Relaxed structures from a DFT study of interstitial Na at the inversion domain boundary of the type IDB* on (10-10) in AlN (P63mc)

They can include metastable forms and reference structures, such as a clean host or a free molecule. Learned potentials proposed many of the starting structures, and made any amorphous part.

A guest at one site (Al168N168Na, charge +1), relaxed in r2SCAN:
337
Lattice="9.3213 0 0 0 9.9579 0 0 0 37.7299" pbc="T T T"
Al 0.002 4.944 0.843
Al 3.107 4.943 0.846
Al 6.213 4.944 0.843
Al 0.001 9.921 0.841
Al 3.107 9.921 0.844
Al 6.213 9.921 0.841
N 0.005 3.044 0.853
N 3.107 3.043 0.858
N 6.209 3.044 0.853
N 0.002 8.023 0.856
N 3.107 8.022 0.857
N 6.212 8.023 0.856
N 7.768 0.554 1.744
Al 1.556 2.453 1.741
Al 4.658 2.453 1.741
Al 7.768 2.452 1.72
N 7.768 5.535 1.744
Al 1.554 7.43 1.739
Al 4.661 7.43 1.739
Al 7.768 7.433 1.734
N 1.553 0.554 1.751
N 4.661 0.554 1.751
N 1.555 5.53 1.756
N 4.66 5.53 1.756
N 7.768 3.047 3.515
Al 1.554 4.94 3.538
Al 4.661 4.94 3.538
Al 7.768 4.947 3.523
N 1.557 8.019 3.548
N 4.658 8.019 3.548
N 7.768 8.024 3.54
Al 1.55 9.919 3.529
Al 4.665 9.919 3.529
Al 7.768 9.92 3.524
N 1.557 3.038 3.556
N 4.658 3.038 3.556
N 3.107 0.547 4.436
N 6.219 0.552 4.439
N 9.317 0.552 4.439
Al 3.107 2.446 4.446
Al 6.23 2.448 4.395
Al 9.306 2.448 4.395
N 6.217 5.538 4.432
N 9.319 5.538 4.432
Al 3.107 7.409 4.421
Al 6.217 7.431 4.419
Al 9.319 7.431 4.419
N 3.107 5.515 4.456
N 6.282 3.087 6.183
N 9.254 3.087 6.183
Al 6.236 4.977 6.222
Al 9.3 4.977 6.222
N 3.107 7.998 6.237
N 6.218 8.017 6.231
N 9.318 8.017 6.231
Al 3.107 9.86 6.18
Al 6.23 9.903 6.223
Al 9.306 9.903 6.223
N 3.107 3.025 6.289
Al 3.107 4.933 6.253
N 1.516 0.543 7.109
N 4.699 0.543 7.109
N 7.768 0.543 7.121
Al 7.768 2.463 7.105
Al 1.402 2.554 7.062
Al 4.813 2.554 7.062
N 1.544 5.502 7.123
N 4.671 5.502 7.123
N 7.768 5.532 7.119
Al 1.544 7.431 7.104
Al 4.67 7.431 7.104
Al 7.768 7.443 7.111
Na 3.107 1.551 8.056
Al 1.402 0.548 9.049
Al 4.813 0.548 9.049
Al 7.768 0.639 9.006
N 1.516 2.559 9.002
N 4.699 2.559 9.002
N 7.768 2.559 8.99
Al 1.544 5.629 9.007
Al 4.67 5.629 9.007
Al 7.768 5.616 9
N 7.768 7.527 8.992
N 1.544 7.558 8.988
N 4.671 7.558 8.988
N 3.107 0.077 9.822
N 6.282 0.014 9.928
N 9.254 0.014 9.928
Al 3.107 3.2 9.931
Al 6.23 3.157 9.888
Al 9.306 3.157 9.888
N 6.218 5.043 9.88
N 9.318 5.043 9.88
N 3.107 5.062 9.875
Al 3.107 8.127 9.858
Al 6.236 8.083 9.889
Al 9.3 8.083 9.889
Al 3.107 0.656 11.665
Al 6.23 0.654 11.716
Al 9.306 0.654 11.716
N 6.219 2.55 11.672
N 9.317 2.55 11.672
N 3.107 2.555 11.675
Al 6.217 5.629 11.692
Al 9.319 5.629 11.692
Al 3.107 5.651 11.69
N 3.107 7.545 11.655
N 6.217 7.522 11.679
N 9.319 7.522 11.679
N 1.557 0.064 12.555
N 4.658 0.064 12.555
N 7.768 0.055 12.596
Al 1.55 3.141 12.583
Al 4.665 3.141 12.583
Al 7.768 3.14 12.587
N 1.557 5.041 12.563
N 4.658 5.041 12.563
N 7.768 5.036 12.571
Al 1.554 8.12 12.573
Al 4.661 8.12 12.573
Al 7.768 8.112 12.588
Al 1.556 0.649 14.37
Al 4.658 0.649 14.37
Al 7.768 0.65 14.391
N 1.553 2.548 14.36
N 4.661 2.548 14.36
N 7.768 2.548 14.367
Al 1.554 5.63 14.372
Al 4.661 5.63 14.372
Al 7.768 5.627 14.377
N 1.555 7.53 14.355
N 4.66 7.53 14.355
N 7.768 7.524 14.367
N 0.005 0.058 15.258
N 3.107 0.058 15.253
N 6.21 0.058 15.258
Al 0.002 3.138 15.27
Al 3.107 3.139 15.267
Al 6.213 3.138 15.27
N 0.002 5.037 15.256
N 3.107 5.038 15.254
N 6.213 5.037 15.256
Al 0.002 8.116 15.268
Al 3.107 8.117 15.265
Al 6.213 8.116 15.268
N 3.108 2.547 17.048
N 0.002 7.526 17.05
N 3.108 7.526 17.047
N 6.213 7.526 17.05
Al 0.003 0.647 17.062
Al 3.108 0.648 17.059
Al 6.212 0.647 17.062
N 0.001 2.547 17.051
N 6.214 2.547 17.051
Al 0.001 5.627 17.06
Al 3.108 5.627 17.059
Al 6.214 5.627 17.06
N 1.555 0.057 17.945
N 4.66 0.057 17.945
N 7.768 0.057 17.943
N 1.555 5.036 17.944
N 4.66 5.036 17.944
N 7.768 5.036 17.943
Al 1.555 3.137 17.954
Al 4.66 3.137 17.954
Al 7.768 3.137 17.954
Al 1.555 8.116 17.954
Al 4.66 8.116 17.954
Al 7.768 8.115 17.953
Al 1.555 0.647 19.746
Al 4.66 0.647 19.746
Al 7.768 0.647 19.745
N 1.554 2.546 19.738
N 4.661 2.546 19.738
N 7.768 2.546 19.738
Al 1.554 5.626 19.745
Al 4.661 5.626 19.745
Al 7.768 5.626 19.745
N 1.554 7.525 19.738
N 4.661 7.525 19.738
N 7.768 7.525 19.737
N 0.001 0.057 20.632
N 3.108 0.057 20.633
N 6.215 0.057 20.632
Al 0.001 3.137 20.639
Al 3.108 3.137 20.639
Al 6.215 3.137 20.639
N 0 5.036 20.632
N 3.108 5.036 20.633
N 6.215 5.036 20.632
Al 0.001 8.116 20.638
Al 3.108 8.116 20.639
Al 6.215 8.116 20.638
Al 0 0.646 22.432
Al 3.108 0.646 22.433
Al 6.215 0.646 22.432
N 0 2.547 22.426
N 3.108 2.547 22.427
N 6.215 2.547 22.426
Al 0 5.625 22.432
Al 3.108 5.625 22.432
Al 6.215 5.625 22.432
N 0 7.526 22.426
N 3.108 7.526 22.427
N 6.215 7.526 22.426
N 1.554 0.058 23.321
N 4.661 0.058 23.321
N 7.768 0.058 23.321
Al 1.554 3.14 23.32
Al 4.661 3.14 23.32
Al 7.768 3.14 23.32
N 1.554 5.037 23.321
N 4.661 5.037 23.321
N 7.768 5.037 23.32
Al 1.554 8.119 23.32
Al 4.661 8.119 23.32
Al 7.768 8.119 23.319
Al 1.554 0.652 25.123
Al 4.661 0.652 25.123
Al 7.768 0.652 25.122
N 1.554 2.542 25.112
N 4.661 2.542 25.112
N 7.768 2.542 25.112
Al 1.554 5.631 25.123
Al 4.661 5.631 25.123
Al 7.768 5.631 25.122
N 1.554 7.521 25.112
N 4.661 7.521 25.112
N 7.768 7.521 25.111
N 0 0.069 25.983
N 3.108 0.069 25.983
N 6.215 0.069 25.983
Al 0 3.128 25.979
Al 3.108 3.128 25.979
Al 6.215 3.128 25.979
N 0 5.048 25.983
N 3.108 5.048 25.983
N 6.215 5.048 25.983
Al 0 8.107 25.979
Al 3.108 8.107 25.979
Al 6.215 8.107 25.979
N 0 3.033 27.858
N 3.108 3.033 27.858
N 6.215 3.033 27.858
Al 0 4.952 27.862
Al 3.108 4.953 27.862
Al 6.215 4.953 27.862
N 0 8.011 27.858
N 3.108 8.011 27.858
N 6.215 8.011 27.858
Al 0 9.931 27.862
Al 3.108 9.931 27.862
Al 6.215 9.931 27.862
N 1.554 0.56 28.729
N 4.661 0.56 28.729
N 7.768 0.56 28.73
Al 1.554 2.45 28.718
Al 4.661 2.45 28.718
Al 7.768 2.45 28.719
N 1.554 5.539 28.729
N 4.661 5.539 28.729
N 7.768 5.539 28.73
Al 1.554 7.428 28.719
Al 4.661 7.428 28.719
Al 7.768 7.428 28.719
N 1.554 3.044 30.52
N 4.661 3.044 30.52
N 7.768 3.044 30.521
Al 1.554 4.94 30.521
Al 4.661 4.94 30.521
Al 7.768 4.94 30.522
N 1.554 8.023 30.52
N 4.661 8.023 30.52
N 7.768 8.023 30.521
Al 1.554 9.919 30.521
Al 4.661 9.919 30.521
Al 7.768 9.919 30.522
N 0 0.555 31.415
N 3.107 0.555 31.414
N 6.215 0.555 31.415
Al 0 2.456 31.409
Al 3.107 2.455 31.408
Al 6.215 2.456 31.409
N 0 5.534 31.415
N 3.107 5.534 31.415
N 6.215 5.534 31.415
Al 0 7.434 31.409
Al 3.107 7.434 31.409
Al 6.215 7.434 31.409
N 0 3.045 33.209
N 3.107 3.045 33.208
N 6.214 3.045 33.209
Al 0 4.944 33.203
Al 3.107 4.944 33.202
Al 6.214 4.944 33.203
N 0 8.024 33.209
N 3.107 8.024 33.208
N 6.215 8.024 33.209
Al 0 9.923 33.202
Al 3.107 9.923 33.202
Al 6.214 9.923 33.202
N 1.554 0.556 34.103
N 4.661 0.556 34.103
N 7.768 0.556 34.103
Al 1.555 2.455 34.095
Al 4.66 2.455 34.095
Al 7.768 2.455 34.096
N 1.554 5.535 34.103
N 4.661 5.535 34.103
N 7.768 5.534 34.104
Al 1.554 7.434 34.096
Al 4.661 7.434 34.096
Al 7.768 7.434 34.096
N 1.555 3.045 35.896
N 4.659 3.045 35.896
N 7.768 3.045 35.898
Al 1.555 4.944 35.887
Al 4.66 4.944 35.887
Al 7.768 4.944 35.888
N 1.555 8.024 35.897
N 4.66 8.024 35.897
N 7.768 8.024 35.898
Al 1.555 9.923 35.887
Al 4.66 9.923 35.887
Al 7.768 9.923 35.887
N 0.001 0.555 36.79
N 3.107 0.555 36.793
N 6.214 0.555 36.79
Al 0.003 2.454 36.779
Al 3.107 2.454 36.782
Al 6.212 2.454 36.779
N 0.001 5.534 36.791
N 3.107 5.534 36.794
N 6.213 5.534 36.791
Al 0.001 7.433 36.781
Al 3.107 7.433 36.782
Al 6.214 7.433 36.781

A guest at one site (Al168N168Na, charge +1), relaxed in r2SCAN:
337
Lattice="9.3213 0 0 0 9.9579 0 0 0 37.7299" pbc="T T T"
N 0 3.04 0.864
N 3.108 3.04 0.864
N 6.215 3.04 0.864
Al 0 4.94 0.863
Al 3.108 4.94 0.863
Al 6.215 4.94 0.863
N 0 8.019 0.864
N 3.108 8.019 0.864
N 6.215 8.019 0.864
Al 0 9.919 0.863
Al 3.108 9.919 0.862
Al 6.215 9.919 0.863
N 1.554 0.55 1.757
N 4.661 0.55 1.757
N 7.768 0.551 1.757
Al 1.554 2.449 1.755
Al 4.661 2.449 1.755
Al 7.768 2.449 1.755
N 1.554 5.529 1.758
N 4.661 5.529 1.758
N 7.768 5.529 1.758
Al 1.554 7.428 1.756
Al 4.661 7.428 1.756
Al 7.768 7.428 1.756
Al 1.554 4.94 3.548
Al 4.661 4.94 3.548
Al 7.768 4.94 3.548
Al 1.554 9.918 3.548
Al 4.661 9.918 3.548
Al 7.768 9.918 3.548
N 1.554 3.039 3.551
N 4.661 3.039 3.551
N 7.768 3.039 3.551
N 1.554 8.018 3.551
N 4.661 8.018 3.551
N 7.768 8.018 3.551
N 0.001 0.549 4.444
N 3.107 0.549 4.445
N 6.214 0.549 4.444
Al 0.001 2.445 4.434
Al 3.107 2.445 4.435
Al 6.214 2.445 4.434
N 0.001 5.528 4.445
N 3.107 5.528 4.446
N 6.214 5.528 4.445
Al 0.001 7.424 4.435
Al 3.107 7.424 4.435
Al 6.214 7.424 4.435
N 0.001 3.044 6.235
N 3.107 3.044 6.235
N 6.214 3.044 6.235
Al 0.001 4.933 6.238
Al 3.107 4.933 6.239
Al 6.214 4.933 6.238
N 0.001 8.023 6.235
N 3.107 8.023 6.236
N 6.214 8.023 6.235
Al 0.001 9.912 6.236
Al 3.107 9.912 6.237
Al 6.214 9.912 6.236
N 1.554 0.537 7.105
N 4.661 0.537 7.105
N 7.768 0.538 7.102
Al 1.554 2.457 7.093
Al 4.661 2.457 7.093
Al 7.768 2.458 7.092
N 1.554 5.515 7.108
N 4.661 5.515 7.108
N 7.768 5.515 7.106
Al 1.554 7.436 7.095
Al 4.661 7.436 7.095
Al 7.768 7.435 7.093
Al 1.553 0.634 8.975
Al 4.662 0.634 8.975
Al 7.768 0.635 8.971
N 1.554 2.554 8.981
N 4.661 2.554 8.981
N 7.768 2.555 8.979
Al 1.554 5.614 8.979
Al 4.661 5.614 8.979
Al 7.768 5.614 8.977
N 1.554 7.533 8.982
N 4.661 7.533 8.982
N 7.768 7.532 8.98
N 3.107 0.049 9.849
N 6.217 0.049 9.848
N 9.319 0.049 9.848
Al 0 3.14 9.831
Al 3.107 3.14 9.832
Al 6.215 3.14 9.831
Al 3.107 8.118 9.832
Al 6.216 8.118 9.831
Al 9.32 8.118 9.831
N 0 5.029 9.855
N 3.107 5.029 9.856
N 6.215 5.029 9.855
Al 3.107 0.652 11.629
Al 6.221 0.654 11.628
Al 9.315 0.654 11.628
N 3.107 2.549 11.644
N 6.216 2.55 11.642
N 9.32 2.55 11.642
Al 3.107 5.632 11.639
Al 6.216 5.632 11.638
Al 9.32 5.632 11.638
N 3.107 7.529 11.645
N 6.218 7.528 11.642
N 9.318 7.528 11.642
N 1.546 0.06 12.521
N 4.668 0.06 12.521
N 7.768 0.063 12.543
Al 1.552 3.141 12.521
Al 4.662 3.141 12.521
Al 7.768 3.141 12.524
N 1.553 5.04 12.541
N 4.662 5.04 12.541
N 7.768 5.042 12.545
Al 1.549 8.117 12.52
Al 4.665 8.117 12.52
Al 7.768 8.119 12.528
Al 1.534 0.659 14.288
Al 4.681 0.659 14.288
Al 7.768 0.657 14.325
N 1.552 2.557 14.331
N 4.663 2.557 14.331
N 7.768 2.555 14.331
Al 1.546 5.632 14.322
Al 4.668 5.632 14.322
Al 7.768 5.639 14.326
N 1.543 7.528 14.327
N 4.672 7.528 14.327
N 7.768 7.539 14.338
N 3.107 0.028 15.129
N 0.005 0.074 15.239
N 6.21 0.074 15.239
Al 3.107 3.163 15.205
Al 6.22 3.15 15.215
Al 9.315 3.15 15.215
N 6.216 5.049 15.24
N 9.32 5.049 15.24
N 3.107 5.061 15.235
Al 3.107 8.086 15.187
Al 6.216 8.128 15.224
Al 9.32 8.128 15.224
Al 3.107 0.557 16.847
Al 6.216 0.665 17.027
Al 9.319 0.665 17.027
N 3.107 2.561 16.999
N 6.228 2.566 17.022
N 9.308 2.567 17.022
Al 3.107 5.661 17.018
Al 6.226 5.658 17.02
Al 9.31 5.658 17.02
N 3.107 7.567 17.02
N 6.217 7.553 17.032
N 9.318 7.552 17.032
N 1.565 0.083 17.943
N 4.65 0.083 17.943
N 7.768 0.08 17.949
Al 1.496 3.215 17.895
Al 4.719 3.215 17.895
Al 7.768 3.154 17.932
N 1.551 5.086 17.933
N 4.664 5.086 17.933
N 7.768 5.052 17.934
Al 1.548 8.13 17.929
Al 4.666 8.13 17.929
Al 7.768 8.132 17.935
Na 3.107 1.531 18.825
Al 7.768 0.664 19.744
N 1.528 2.558 19.746
N 4.687 2.558 19.746
N 7.768 2.561 19.735
Al 7.768 5.63 19.73
Al 1.547 5.658 19.739
Al 4.667 5.658 19.739
N 7.768 7.522 19.725
N 1.547 7.563 19.736
N 4.668 7.563 19.736
Al 1.409 0.555 19.828
Al 4.806 0.555 19.828
N 3.107 0.081 20.622
N 0.001 5.058 20.636
N 3.107 5.081 20.636
N 6.214 5.058 20.636
Al 3.107 8.126 20.645
N 6.286 0.024 20.695
N 9.25 0.024 20.695
Al 3.107 3.21 20.706
Al 6.225 3.163 20.652
Al 9.311 3.163 20.652
Al 6.239 8.083 20.66
Al 9.297 8.083 20.66
Al 3.107 0.658 22.448
N 3.107 2.561 22.448
N 6.217 2.553 22.434
N 9.319 2.553 22.434
N 3.107 7.544 22.431
N 6.218 7.524 22.445
N 9.318 7.524 22.445
Al 6.232 0.654 22.484
Al 9.305 0.654 22.484
Al 3.107 5.648 22.455
Al 6.216 5.627 22.451
Al 9.32 5.627 22.451
N 1.554 0.066 23.328
N 4.661 0.066 23.328
Al 1.549 3.147 23.346
Al 4.666 3.147 23.346
Al 7.768 3.145 23.345
N 1.555 5.043 23.329
N 4.659 5.043 23.329
N 7.768 5.037 23.333
Al 1.552 8.125 23.339
Al 4.663 8.125 23.339
N 7.768 0.057 23.365
Al 7.768 8.117 23.352
Al 1.555 0.651 25.148
Al 4.66 0.651 25.148
N 1.553 2.54 25.124
N 4.662 2.54 25.124
N 7.768 2.541 25.127
Al 1.554 5.631 25.144
Al 4.661 5.631 25.144
Al 7.768 5.628 25.148
N 1.554 7.521 25.12
N 4.661 7.521 25.12
N 7.768 7.516 25.13
Al 7.768 0.652 25.166
N 0.004 0.065 26.001
N 3.107 0.065 25.995
N 6.211 0.065 26.001
Al 0.001 3.126 26.004
Al 3.107 3.126 26.001
Al 6.214 3.126 26.004
N 0.002 5.044 25.995
N 3.107 5.045 25.993
N 6.213 5.044 25.995
Al 0.001 8.102 26.005
Al 3.107 8.104 26.001
Al 6.213 8.103 26.004
N 0 3.026 27.871
N 3.107 3.026 27.869
N 6.214 3.026 27.871
Al 0.001 4.947 27.886
Al 3.107 4.946 27.884
Al 6.214 4.947 27.886
N 0.001 8.003 27.872
N 3.107 8.004 27.869
N 6.214 8.003 27.872
Al 0.002 9.923 27.89
Al 3.107 9.925 27.886
Al 6.213 9.923 27.89
N 1.555 0.554 28.743
N 4.66 0.554 28.743
N 7.768 0.554 28.742
Al 1.554 2.443 28.742
Al 4.661 2.443 28.742
Al 7.768 2.443 28.742
N 1.555 5.533 28.741
N 4.66 5.533 28.741
N 7.768 5.532 28.741
Al 1.555 7.422 28.742
Al 4.66 7.422 28.742
Al 7.768 7.421 28.743
N 1.554 3.038 30.532
N 4.661 3.038 30.532
N 7.768 3.037 30.532
Al 1.554 4.934 30.545
Al 4.661 4.934 30.545
Al 7.768 4.934 30.545
N 1.554 8.017 30.532
N 4.661 8.017 30.532
N 7.768 8.017 30.532
Al 1.555 9.913 30.546
Al 4.66 9.913 30.546
Al 7.768 9.913 30.546
N 0.001 0.549 31.426
N 3.107 0.549 31.427
N 6.214 0.549 31.426
Al 0.001 2.45 31.432
Al 3.108 2.45 31.432
Al 6.214 2.45 31.432
N 0 5.528 31.426
N 3.107 5.528 31.426
N 6.215 5.528 31.426
Al 0.001 7.428 31.432
Al 3.108 7.428 31.432
Al 6.214 7.428 31.432
N 0 3.04 33.219
N 3.108 3.04 33.22
N 6.215 3.04 33.219
Al 0 4.939 33.225
Al 3.108 4.939 33.225
Al 6.215 4.939 33.225
N 0 8.019 33.219
N 3.108 8.019 33.22
N 6.215 8.019 33.219
Al 0 9.918 33.225
Al 3.108 9.918 33.225
Al 6.215 9.918 33.225
N 1.554 0.551 34.114
N 4.661 0.551 34.114
N 7.768 0.551 34.113
Al 1.554 2.45 34.117
Al 4.661 2.45 34.117
Al 7.768 2.45 34.117
N 1.554 5.53 34.113
N 4.661 5.53 34.113
N 7.768 5.53 34.113
Al 1.554 7.429 34.118
Al 4.661 7.429 34.118
Al 7.768 7.429 34.117
N 1.554 3.041 35.907
N 4.661 3.041 35.907
N 7.768 3.041 35.906
Al 1.554 4.94 35.908
Al 4.661 4.94 35.908
Al 7.768 4.94 35.908
N 1.554 8.02 35.907
N 4.661 8.02 35.907
N 7.768 8.02 35.907
Al 1.554 9.919 35.908
Al 4.661 9.919 35.908
Al 7.768 9.919 35.908
N 0 0.551 36.801
N 3.108 0.551 36.8
N 6.215 0.551 36.801
Al 0 2.45 36.802
Al 3.108 2.45 36.802
Al 6.215 2.45 36.802
N 0 5.53 36.801
N 3.108 5.53 36.801
N 6.215 5.53 36.801
Al 0 7.429 36.802
Al 3.108 7.429 36.802
Al 6.215 7.429 36.802
